Crystal record: NbRhAl5 (P4/mmm)

This crystal was modelled from ZrRhAl5 (P4/mmm; itself a constructed crystal) by replacing Zr by Nb.

How was it computed?
We optimised the atoms and lattice with plane-wave r2SCAN in VASP, keeping the symmetry. We then ran the hybrid HSEsol (VASP) on the result. For comparison we relaxed it with PBEsol (VASP) and the machine-learned potential PET-OMAD-S.

Computing times, on virtual CPUs of a shared Intel Xeon server
Method | k-points | One run
r2SCAN (VASP) | 9×9×6 | 2.5 min on 1 CPU
PBEsol (VASP) | 9×9×6 | 58 s on 1 CPU
rSCAN (VASP) | 9×9×6 | 2.7 min on 1 CPU
HSEsol (VASP) | 8×8×6 | 9 min on 16 CPUs
PET-OMAD-S | n/a | under 1 s on 1 CPU
One run is the wall time to compute the 7-atom cell from scratch, at fixed geometry with those k-points, plus any analysis of its bands, orbitals and charges, which differs between methods. HSEsol (VASP) takes its exact exchange from every second k-point along each axis.

HSEsol tends to make a metal's bands too wide and its moments too large, so a GGA is often nearer to measurement. HSEsol is HSE06's screened hybrid on PBEsol in place of PBE. The density of states is a broadened average over interpolated bands, and can be 20% or more from the value at the Fermi level itself.

Where are the atoms?
data_NbRhAl5
_symmetry_space_group_name_H-M 'P4/mmm'
_symmetry_Int_Tables_number 123
_cell_length_a 4.13
_cell_length_b 4.13
_cell_length_c 6.585
_cell_angle_alpha 90
_cell_angle_beta 90
_cell_angle_gamma 90
loop_
_atom_site_label
_atom_site_fract_x
_atom_site_fract_y
_atom_site_fract_z
Al1 0.5 0.5 0
Al2 0 0.5 0.2911
Nb1 0 0 0
Rh1 0 0 0.5

What is known of its stability?
At 0 K, PBEsol finds no imaginary vibration at the zone centre.

What does the calculation predict?
Property | r2SCAN | HSEsol | PBEsol | PET-OMAD-S
Formation energy (eV/atom) | −0.551 | n/a | −0.484 | −0.500
Volume per atom (Å³) | 16.05 | n/a | 15.98 | 15.94
Bulk modulus (GPa) | 137 | n/a | 134 | 124
Density of states at E_F (states/eV per atom) | 0.42 | 0.33 | 0.48 | n/a
Shear modulus (GPa) | 75 | n/a | 71 | 64
Debye temperature from elasticity (K) | 515 | n/a | 499 | 476
Highest phonon at Γ (cm⁻¹) | n/a | n/a | 368 | 361

It has no band gap in r2SCAN. It has none in HSEsol either.